Relaxed crystal structures

Ba5Co2O10 (I422), relaxed in r2SCAN+U:
{"group": "I422", "cell": {"a": 7.535, "c": 11.226}, "sites": [["Ba", "2a", 0, 0, 0], ["Ba", "8j", 0.6818, 0.1818, 0.25], ["Co", "4c", 0, 0.5, 0], ["O", "4e", 0, 0, 0.2226], ["O", "16k", 0.1118, 0.6419, 0.0999]]}

Cs5Co2O7 (Cmcm), relaxed in r2SCAN+U:
{"group": "Cmcm", "cell": {"a": 31.782, "b": 6.808, "c": 6.05}, "sites": [["Cs", "4c", 0, 0.764, 0.25], ["Cs", "8g", 0.087, 0.284, 0.25], ["Cs", "8g", 0.2107, 0.2781, 0.25], ["Co", "8g", 0.1473, 0.8445, 0.25], ["O", "4c", 0, 0.2671, 0.25], ["O", "8e", 0.1492, 0, 0], ["O", "8g", 0.0991, 0.7206, 0.25], ["O", "8g", 0.193, 0.7009, 0.25]]}

Cs5Co2O7 (Cmce), relaxed in r2SCAN+U:
{"group": "Cmce", "cell": {"a": 5.934, "b": 12.631, "c": 17.687}, "sites": [["Cs", "4b", 0.5, 0, 0], ["Cs", "8f", 0, 0.208, 0.1066], ["Cs", "8f", 0, 0.8982, 0.1648], ["Co", "8f", 0, 0.5893, 0.1928], ["O", "4a", 0, 0, 0], ["O", "8e", 0.25, 0.1188, 0.25], ["O", "8f", 0, 0.672, 0.1135], ["O", "8f", 0, 0.4548, 0.167]]}

Cs5Co2O7 (Cmce), relaxed in HSE06:
{"group": "Cmce", "cell": {"a": 6.037, "b": 12.643, "c": 17.713}, "sites": [["Cs", "4b", 0.5, 0, 0], ["Cs", "8f", 0, 0.2077, 0.1106], ["Cs", "8f", 0, 0.9033, 0.1602], ["Co", "8f", 0, 0.5887, 0.194], ["O", "4a", 0, 0, 0], ["O", "8e", 0.25, 0.117, 0.25], ["O", "8f", 0, 0.6726, 0.1165], ["O", "8f", 0, 0.4554, 0.1687]]}

Rb5Co2O7 (Cmce), relaxed in r2SCAN+U:
{"group": "Cmce", "cell": {"a": 5.764, "b": 11.913, "c": 16.475}, "sites": [["Rb", "4b", 0.5, 0, 0], ["Rb", "8f", 0, 0.2174, 0.0968], ["Rb", "8f", 0, 0.9057, 0.1658], ["Co", "8f", 0, 0.6051, 0.1881], ["O", "4a", 0, 0, 0], ["O", "8e", 0.25, 0.1426, 0.25], ["O", "8f", 0, 0.6871, 0.0996], ["O", "8f", 0, 0.4607, 0.1661]]}

Cs5Co2O7 (P21/c), relaxed in r2SCAN+U:
{"group": "P2_1/n", "cell": {"a": 7.103, "b": 9.795, "c": 9.824, "beta": 91.23}, "sites": [["Cs", "2b", 0.5, 0, 0], ["Cs", "4e", 0.1016, 0.7801, 0.21], ["Cs", "4e", 0.2457, 0.5166, 0.9226], ["Co", "4e", -0.016, 0.1342, 0.1323], ["O", "2a", 0, 0, 0], ["O", "4e", 0.0871, 0.2821, 0.0719], ["O", "4e", 0.0968, 0.0699, 0.2798], ["O", "4e", 0.7472, 0.1719, 0.1559]]}

Cs5Co2O7 (P21), relaxed in r2SCAN+U:
{"group": "P2_1", "cell": {"a": 7.465, "b": 9.484, "c": 9.7, "beta": 92.94}, "sites": [["Cs", "2a", 0.1658, 0.0887, 0.679], ["Cs", "2a", 0.8627, 0.7624, 0.9529], ["Cs", "2a", 0.6382, 0.2054, 0.5138], ["Cs", "2a", 0.0136, 0.5004, 0.6882], ["Cs", "2a", 0.5196, 0.4652, 0.834], ["Co", "2a", 0.7242, 0.1122, 0.8677], ["Co", "2a", 0.7849, 0.841, 0.6033], ["O", "2a", 0.7704, 0.9824, 0.7365], ["O", "2a", 0.8469, 0.2569, 0.821], ["O", "2a", 0.8125, 0.0636, 0.0257], ["O", "2a", 0.4963, 0.1246, 0.8814], ["O", "2a", 0.6966, 0.6825, 0.6684], ["O", "2a", 0.6702, 0.8936, 0.4473], ["O", "2a", 0.0162, 0.8177, 0.5749]]}

Cs5Co2O7 (P-1), relaxed in r2SCAN+U:
{"group": "P-1", "cell": {"a": 6.008, "b": 6.976, "c": 15.783, "alpha": 79.77, "beta": 88.21, "gamma": 88.06}, "sites": [["Cs", "2i", 0.2068, 0.4113, 0.3335], ["Cs", "2i", 0.2428, 0.4965, 0.0794], ["Cs", "2i", 0.2499, 0.203, 0.6802], ["Cs", "2i", 0.2525, 0.0667, 0.9245], ["Cs", "2i", 0.2829, 0.7795, 0.5025], ["Co", "2i", 0.2437, 0.0094, 0.2065], ["Co", "2i", 0.2697, 0.6904, 0.7927], ["O", "2i", 0.0123, 0.8374, 0.7997], ["O", "2i", 0.0798, 0.4274, 0.5236], ["O", "2i", 0.2457, 0.8894, 0.118], ["O", "2i", 0.2512, 0.8581, 0.3077], ["O", "2i", 0.2605, 0.4935, 0.8786], ["O", "2i", 0.2914, 0.6283, 0.6901], ["O", "2i", 0.4883, 0.1646, 0.1935]]}
